Relaxed surfaces of CTi2 (R-3m)

Miller indices refer to the conventional cell with roughly a = 3.1 Å, c = 14.4 Å. A slab's termination, or an adsorbate's site, needn't be the most stable one. Unless it was free, the lattice is the bulk crystal's, which may come from another functional.

A (0001) slab (3 C and 6 Ti atoms), relaxed in r2SCAN:
9
Lattice="3.0784 0 0 -1.5392 2.666 0 0 0 26.6126" pbc="T T F"
Ti 0 0 7.375
C 0 1.777 8.455
Ti 1.539 0.889 9.638
Ti 0 1.777 12.169
C 1.539 0.889 13.306
Ti 0 0 14.444
Ti 1.539 0.889 16.975
C 0 0 18.157
Ti 0 1.777 19.237

A (1 0 -1 10) slab (10 C and 20 Ti atoms), relaxed in r2SCAN:
30
Lattice="3.0784 0 0 0 10.11 0 0 0 27.2898" pbc="T T F"
Ti 0 5.096 7.414
C 1.539 3.804 7.868
Ti 1.539 7.443 8.621
Ti 0 2.606 8.674
C 0 6.171 9.183
Ti 1.539 4.812 9.812
Ti 0 9.886 9.919
C 1.539 8.536 10.393
Ti 0 7.205 11.03
Ti 1.539 2.052 11.171
C 0 0.722 11.771
Ti 1.539 9.499 12.308
Ti 0 4.401 12.433
C 1.539 3.077 13.016
Ti 0 1.753 13.599
Ti 1.539 6.75 13.691
C 0 5.425 14.274
Ti 1.539 4.101 14.856
Ti 0 9.114 14.982
C 1.539 7.781 15.519
Ti 0 6.451 16.119
Ti 1.539 1.298 16.26
C 0 10.077 16.897
Ti 1.539 8.727 17.371
Ti 0 3.691 17.478
C 1.539 2.332 18.107
Ti 1.539 5.897 18.616
Ti 0 1.059 18.669
C 0 4.698 19.422
Ti 1.539 3.406 19.876

A (10-14) slab (7 C and 14 Ti atoms), relaxed in r2SCAN:
21
Lattice="3.0784 0 0 0 5.9895 0 0 0 27.6568" pbc="T T F"
C 1.539 4.444 7.317
Ti 0 5.853 7.488
Ti 0 3.047 7.56
Ti 1.539 4.513 9.501
Ti 1.539 1.413 9.563
C 0 5.971 9.561
Ti 0 0.139 11.652
C 1.539 1.588 11.672
Ti 0 3.027 11.727
Ti 1.539 1.725 13.785
C 0 3.164 13.828
Ti 1.539 4.604 13.872
Ti 0 3.302 15.93
Ti 0 0.2 16.005
C 1.539 4.741 15.984
C 0 0.358 18.096
Ti 1.539 4.916 18.094
Ti 1.539 1.816 18.156
Ti 0 3.282 20.097
Ti 0 0.476 20.169
C 1.539 1.885 20.339

A (10-17) slab (10 C and 20 Ti atoms), relaxed in r2SCAN:
30
Lattice="3.0784 0 0 -1.5392 7.8699 0 0 0 30.104" pbc="T T F"
Ti 0 6.574 7.403
C 1.539 5.219 7.629
Ti 0 3.899 8.222
Ti 0 0.871 9.009
C 0 7.347 9.31
Ti 1.539 5.912 9.708
Ti 1.539 2.945 10.612
C 0 1.537 10.988
Ti 1.539 0.137 11.323
Ti 0 5.06 12.251
C 1.539 3.663 12.595
Ti 0 2.262 12.961
Ti 1.539 7.159 13.883
C 0 5.763 14.238
Ti 1.539 4.363 14.589
Ti 1.539 1.399 15.515
C 0 0 15.866
Ti 0 6.473 16.221
Ti 0 3.5 17.143
C 1.539 2.1 17.509
Ti 0 0.702 17.853
Ti 1.539 5.626 18.781
C 0 4.226 19.116
Ti 1.539 2.818 19.492
Ti 0 7.721 20.396
C 1.539 6.286 20.794
Ti 0 4.892 21.095
Ti 0 1.863 21.882
C 1.539 0.544 22.475
Ti 1.539 7.058 22.7
